Relaxed structures: R-3m Pt3Te4(0001) on Im-3m W(111)

9 cells of Pt3Te4(0001) on 7 of W(111), with [11-20] along [2-31]; the film is strained by −1.4% and −1.4% in the plane and +2.3% along its normal. The learned potential PET-MAD placed the film on the substrate, for up to three pairs of terminations. DFT then relaxed up to 6 Å on each side of the interface, with the rest of the substrate held and the rest of the film rigid, and the same atoms of each slab alone.

The interface (27 Pt, 36 Te and 91 W atoms), relaxed in r2SCAN+rVV10:
154
Lattice="-2.2336 11.6064 0 -8.9346 -7.7376 0 0 0 35.84" pbc="T T F"
W -6.696 -3.872 6.827
W -8.93 -0.004 6.827
W -4.463 -0.004 6.827
W -11.163 3.865 6.827
W -6.696 3.865 6.827
W -2.229 3.865 6.827
W -4.463 7.734 6.827
W -8.928 -2.583 7.557
W -4.461 -2.583 7.557
W -6.694 1.285 7.557
W -2.227 1.286 7.557
W -8.928 5.154 7.557
W -4.461 5.154 7.557
W -2.227 9.023 7.557
W -8.93 -5.164 8.344
W -6.697 -1.295 8.344
W -2.229 -1.295 8.344
W -8.93 2.573 8.344
W -4.463 2.573 8.344
W -6.697 6.442 8.344
W -2.229 6.442 8.344
W -6.697 -3.871 9.314
W -8.931 -0.002 9.314
W -4.463 -0.002 9.314
W -11.164 3.867 9.314
W -6.697 3.867 9.314
W -2.23 3.867 9.314
W -4.463 7.735 9.314
W -8.932 -2.581 10.23
W -4.464 -2.581 10.23
W -6.698 1.288 10.23
W -2.231 1.288 10.23
W -8.932 5.157 10.23
W -4.464 5.156 10.23
W -2.231 9.025 10.23
W -8.933 -5.159 11.14
W -6.699 -1.29 11.14
W -2.232 -1.29 11.14
W -8.933 2.578 11.14
W -4.465 2.578 11.14
W -6.699 6.447 11.14
W -2.232 6.447 11.14
W -6.701 -3.869 12.063
W -8.935 0 12.063
W -4.467 0 12.063
W 0 0 12.063
W -6.701 3.869 12.063
W -2.234 3.869 12.063
W -4.467 7.738 12.063
W -8.938 -2.576 12.993
W -4.468 -2.582 12.993
W -6.696 1.291 12.993
W -2.24 1.294 12.991
W -8.927 5.164 12.99
W -4.467 5.16 12.993
W -2.233 9.022 12.992
W -8.936 -5.144 13.873
W -6.702 -1.29 13.87
W -2.244 -1.295 13.874
W -8.924 2.574 13.874
W -4.47 2.577 13.887
W -6.706 6.452 13.887
W -2.23 6.45 13.887
W -0.002 0.003 14.731
W -6.711 -3.862 14.823
W -8.929 0.003 14.821
W -4.471 -0.007 14.823
W -6.699 3.873 14.816
W -2.241 3.872 14.819
W -4.469 7.736 14.819
W -8.947 -2.554 15.729
W -4.482 -2.596 15.731
W -6.678 1.285 15.73
W -2.232 1.28 15.72
W -8.948 5.159 15.72
W -4.469 5.159 15.703
W -2.226 9.041 15.721
W -8.938 -5.152 16.591
W -6.707 -1.289 16.581
W -2.241 -1.29 16.594
W -4.483 2.541 16.601
W -8.927 2.574 16.588
W -6.732 6.478 16.598
W -2.197 6.46 16.598
W -11.163 3.866 17.261
W -6.658 3.947 17.411
W -2.329 3.878 17.41
W -4.435 7.649 17.413
W -6.795 -3.852 17.472
W -4.455 -0.089 17.473
W -8.879 0.061 17.473
Te -4.478 5.161 18.868
Te -3.611 1.799 19.224
Te -7.823 6.08 19.224
Te -2.002 7.587 19.231
Te -9.355 -4.159 19.256
Te -2.923 -2.165 19.26
Te -6.714 -1.284 19.26
Te -7.861 2.446 19.28
Te -0.034 -0.004 19.861
Pt -4.525 -0.652 20.546
Pt -8.371 0.287 20.538
Pt -5.431 3.078 20.528
Pt -2.217 5.377 20.537
Pt -7.262 -3.494 20.551
Pt -5.815 6.999 20.55
Pt -1.5 1.791 20.853
Pt -8.907 4.261 20.851
Pt -3.062 9.422 20.851
Pt -5.144 -2.934 22.048
Pt -8.94 -1.823 22.044
Pt -6.085 0.901 22.036
Pt -3.156 3.45 22.126
Pt -6.646 4.847 22.134
Pt -3.678 7.168 22.133
Pt -8.143 -5.542 22.234
Pt -2.32 -0.391 22.234
Pt -9.703 2.074 22.235
Te -6.723 -1.286 23.288
Te -0.894 3.834 23.343
Te -5.132 8.939 23.349
Te -5.913 -5.017 23.364
Te -10.357 -0.121 23.379
Te -3.9 1.276 23.366
Te -7.443 2.703 23.357
Te -0.018 0.011 23.519
Te -4.495 5.156 23.512
Te -7.463 -3.446 26.175
Te -4.485 -0.867 26.175
Te -8.207 0.423 26.175
Te -1.507 1.712 26.175
Te -5.229 3.002 26.175
Te -8.952 4.292 26.175
Te -2.251 5.581 26.175
Te -5.974 6.871 26.175
Te -2.996 9.45 26.175
Pt -8.208 -5.598 27.593
Pt -5.23 -3.019 27.593
Pt -8.953 -1.729 27.593
Pt -2.252 -0.44 27.593
Pt -5.974 0.85 27.593
Pt -9.697 2.14 27.593
Pt -2.996 3.429 27.593
Pt -6.719 4.719 27.593
Pt -3.741 7.298 27.593
Te -5.974 -5.168 29.031
Te -2.995 -2.588 29.031
Te -6.718 -1.299 29.031
Te -0.017 -0.009 29.031
Te -3.74 1.28 29.031
Te -7.463 2.57 29.031
Te -0.762 3.86 29.031
Te -4.484 5.149 29.031
Te -1.506 7.728 29.031

The strained slab of R-3m Pt3Te4(0001) alone (27 Pt and 36 Te atoms), relaxed in r2SCAN+rVV10:
63
Lattice="-2.2336 11.6064 0 -8.9346 -7.7376 0 0 0 23.04" pbc="T T F"
Te -6 -5.167 6.73
Te -3.021 -2.588 6.73
Te -6.744 -1.298 6.73
Te -0.043 -0.009 6.73
Te -3.766 1.281 6.73
Te -7.489 2.571 6.73
Te -0.787 3.86 6.73
Te -4.51 5.15 6.73
Te -1.532 7.729 6.73
Pt -7.487 -3.443 7.992
Pt -4.509 -0.864 7.992
Pt -8.232 0.426 7.992
Pt -1.531 1.716 7.992
Pt -5.254 3.005 7.992
Pt -8.976 4.295 7.992
Pt -2.275 5.584 7.991
Pt -5.998 6.874 7.992
Pt -3.02 9.453 7.992
Pt -8.227 -5.578 9.478
Pt -5.248 -2.998 9.478
Pt -8.971 -1.709 9.478
Pt -2.27 -0.419 9.478
Pt -5.993 0.87 9.478
Pt -9.716 2.16 9.478
Pt -3.015 3.45 9.478
Pt -6.737 4.739 9.478
Pt -3.759 7.318 9.478
Te -5.994 -5.151 10.74
Te -3.016 -2.572 10.74
Te -6.739 -1.282 10.74
Te -0.038 0.007 10.74
Te -3.761 1.297 10.74
Te -7.483 2.586 10.74
Te -0.782 3.876 10.74
Te -4.505 5.166 10.74
Te -1.527 7.745 10.74
Te -7.484 -3.427 13.472
Te -4.506 -0.848 13.472
Te -8.229 0.441 13.472
Te -1.528 1.731 13.472
Te -5.25 3.021 13.472
Te -8.973 4.31 13.472
Te -2.272 5.6 13.472
Te -5.995 6.889 13.472
Te -3.017 9.469 13.472
Pt -8.229 -5.579 14.89
Pt -5.251 -3 14.89
Pt -8.974 -1.71 14.89
Pt -2.273 -0.421 14.89
Pt -5.996 0.869 14.89
Pt -9.718 2.158 14.89
Pt -3.017 3.448 14.89
Pt -6.74 4.737 14.89
Pt -3.762 7.317 14.89
Te -5.995 -5.149 16.327
Te -3.017 -2.57 16.327
Te -6.739 -1.28 16.327
Te -0.038 0.01 16.327
Te -3.761 1.299 16.327
Te -7.484 2.589 16.327
Te -0.783 3.878 16.327
Te -4.506 5.168 16.327
Te -1.527 7.747 16.327

The interface (27 Pt, 36 Te and 91 W atoms), relaxed in r2SCAN+rVV10:
154
Lattice="-2.2336 11.6064 0 -8.9346 -7.7376 0 0 0 35.84" pbc="T T F"
W -6.696 -3.872 6.803
W -8.93 -0.004 6.803
W -4.463 -0.004 6.803
W -11.163 3.865 6.803
W -6.696 3.865 6.803
W -2.229 3.865 6.803
W -4.463 7.734 6.803
W -8.928 -2.583 7.533
W -4.461 -2.583 7.533
W -6.694 1.285 7.533
W -2.227 1.286 7.533
W -8.928 5.154 7.533
W -4.461 5.154 7.533
W -2.227 9.023 7.533
W -8.93 -5.164 8.321
W -6.697 -1.295 8.321
W -2.229 -1.295 8.321
W -8.93 2.573 8.321
W -4.463 2.573 8.321
W -6.697 6.442 8.321
W -2.229 6.442 8.321
W -6.697 -3.871 9.29
W -8.931 -0.002 9.29
W -4.463 -0.002 9.29
W -11.164 3.867 9.29
W -6.697 3.867 9.29
W -2.23 3.867 9.29
W -4.463 7.735 9.29
W -8.932 -2.581 10.206
W -4.464 -2.581 10.206
W -6.698 1.288 10.206
W -2.231 1.288 10.206
W -8.932 5.157 10.206
W -4.464 5.156 10.206
W -2.231 9.025 10.206
W -8.933 -5.159 11.116
W -6.699 -1.29 11.116
W -2.232 -1.29 11.116
W -8.933 2.578 11.116
W -4.465 2.578 11.116
W -6.699 6.447 11.116
W -2.232 6.447 11.116
W -6.701 -3.869 12.039
W -8.935 0 12.039
W -4.467 0 12.039
W 0 0 12.039
W -6.701 3.869 12.039
W -2.234 3.869 12.039
W -4.467 7.738 12.039
W -8.936 -2.576 12.965
W -4.465 -2.579 12.966
W -6.699 1.294 12.965
W -2.228 1.29 12.969
W -8.938 5.157 12.97
W -4.467 5.16 12.962
W -2.234 9.034 12.969
W -4.463 2.586 13.839
W -6.7 6.444 13.839
W -2.24 6.451 13.838
W -8.939 -5.157 13.863
W -6.701 -1.288 13.87
W -2.23 -1.292 13.863
W -8.935 2.587 13.863
W -6.707 -3.874 14.757
W -8.942 0.014 14.756
W -4.459 0.003 14.756
W -0.003 0.002 14.792
W -6.704 3.868 14.796
W -2.232 3.872 14.798
W -4.47 7.742 14.798
W -8.937 -2.578 15.696
W -4.462 -2.579 15.698
W -6.701 1.295 15.697
W -2.238 1.282 15.701
W -8.944 5.168 15.701
W -4.468 5.162 15.693
W -2.225 9.03 15.704
W -4.454 2.612 16.527
W -6.684 6.425 16.527
W -2.267 6.448 16.527
W -8.935 -5.12 16.6
W -6.702 -1.285 16.559
W -2.263 -1.311 16.602
W -8.907 2.568 16.601
W -6.651 -3.871 17.328
W -8.972 -0.048 17.323
W -4.489 0.055 17.324
W -0.008 0.001 17.363
W -2.252 3.841 17.456
W -6.725 3.895 17.451
W -4.443 7.734 17.464
Te -1.139 1.855 19.179
Te -4.998 2.55 19.179
Te -9.014 3.944 19.181
Te -1.978 6.02 19.18
Te -6.495 6.921 19.18
Te -3.282 9.713 19.203
Te -7.513 -3.348 19.811
Te -4.534 -0.925 19.82
Te -8.123 0.446 19.812
Pt -3.015 3.303 20.717
Pt -6.839 4.83 20.724
Pt -3.625 7.366 20.706
Pt -8.261 -5.492 21.095
Pt -2.304 -0.497 21.099
Pt -9.613 2.167 21.081
Pt -5.285 -3.046 21.168
Pt -8.985 -1.638 21.16
Pt -5.915 0.86 21.17
Te -4.488 5.162 21.843
Te -0.025 0.014 22.321
Te -7.296 2.792 22.362
Te -1.037 3.948 22.364
Te -5.152 8.779 22.36
Te -6.075 -5.204 22.492
Te -3.644 1.257 22.488
Te -1.533 7.865 22.48
Te -6.729 -1.276 22.667
Te -7.456 -3.394 25.095
Te -4.478 -0.815 25.095
Te -8.2 0.475 25.095
Te -1.5 1.764 25.095
Te -5.222 3.054 25.095
Te -8.945 4.344 25.095
Te -2.244 5.633 25.095
Te -5.967 6.923 25.095
Te -2.989 9.502 25.095
Pt -8.201 -5.544 26.363
Pt -5.223 -2.965 26.363
Pt -8.945 -1.675 26.363
Pt -2.245 -0.385 26.363
Pt -5.967 0.904 26.363
Pt -9.69 2.194 26.363
Pt -2.989 3.483 26.363
Pt -6.712 4.773 26.363
Pt -3.734 7.352 26.363
Pt -5.968 -5.114 27.856
Pt -2.99 -2.535 27.856
Pt -6.713 -1.245 27.856
Pt -0.012 0.044 27.856
Pt -3.734 1.334 27.856
Pt -7.457 2.623 27.856
Pt -0.756 3.913 27.856
Pt -4.479 5.203 27.856
Pt -1.501 7.782 27.856
Te -7.457 -3.395 29.105
Te -4.479 -0.816 29.105
Te -8.202 0.474 29.105
Te -1.501 1.763 29.105
Te -5.223 3.053 29.105
Te -8.946 4.342 29.105
Te -2.245 5.632 29.105
Te -5.968 6.922 29.105
Te -2.99 9.501 29.105

The strained slab of R-3m Pt3Te4(0001) alone (27 Pt and 36 Te atoms), relaxed in r2SCAN+rVV10:
63
Lattice="-2.2336 11.6064 0 -8.9346 -7.7376 0 0 0 23.04" pbc="T T F"
Te -7.492 -3.409 6.762
Te -4.513 -0.829 6.763
Te -8.237 0.461 6.763
Te -1.536 1.75 6.761
Te -5.258 3.04 6.762
Te -8.981 4.33 6.762
Te -2.281 5.619 6.763
Te -6.003 6.909 6.761
Te -3.025 9.488 6.761
Pt -8.237 -5.558 8.185
Pt -5.258 -2.979 8.185
Pt -8.98 -1.689 8.185
Pt -2.279 -0.399 8.185
Pt -6.003 0.891 8.185
Pt -9.727 2.181 8.185
Pt -3.025 3.469 8.185
Pt -6.747 4.76 8.185
Pt -3.77 7.34 8.185
Te -6.003 -5.128 9.585
Te -3.025 -2.547 9.585
Te -6.747 -1.259 9.585
Te -0.046 0.031 9.586
Te -3.769 1.319 9.586
Te -7.492 2.61 9.585
Te -0.791 3.899 9.585
Te -4.513 5.189 9.585
Te -1.536 7.768 9.585
Te -7.483 -3.398 12.315
Te -4.505 -0.819 12.315
Te -8.227 0.471 12.315
Te -1.526 1.761 12.315
Te -5.249 3.05 12.315
Te -8.972 4.34 12.315
Te -2.271 5.63 12.315
Te -5.994 6.919 12.315
Te -3.016 9.498 12.315
Pt -8.228 -5.548 13.583
Pt -5.25 -2.968 13.583
Pt -8.973 -1.679 13.583
Pt -2.272 -0.389 13.583
Pt -5.994 0.901 13.583
Pt -9.717 2.19 13.583
Pt -3.016 3.48 13.583
Pt -6.739 4.769 13.583
Pt -3.761 7.348 13.583
Pt -5.995 -5.118 15.075
Pt -3.017 -2.539 15.075
Pt -6.74 -1.249 15.075
Pt -0.039 0.041 15.075
Pt -3.761 1.33 15.075
Pt -7.484 2.62 15.075
Pt -0.783 3.909 15.075
Pt -4.506 5.199 15.075
Pt -1.528 7.778 15.075
Te -7.484 -3.399 16.325
Te -4.506 -0.82 16.325
Te -8.229 0.47 16.325
Te -1.528 1.76 16.325
Te -5.25 3.049 16.325
Te -8.973 4.339 16.325
Te -2.272 5.628 16.325
Te -5.995 6.918 16.325
Te -3.017 9.497 16.325
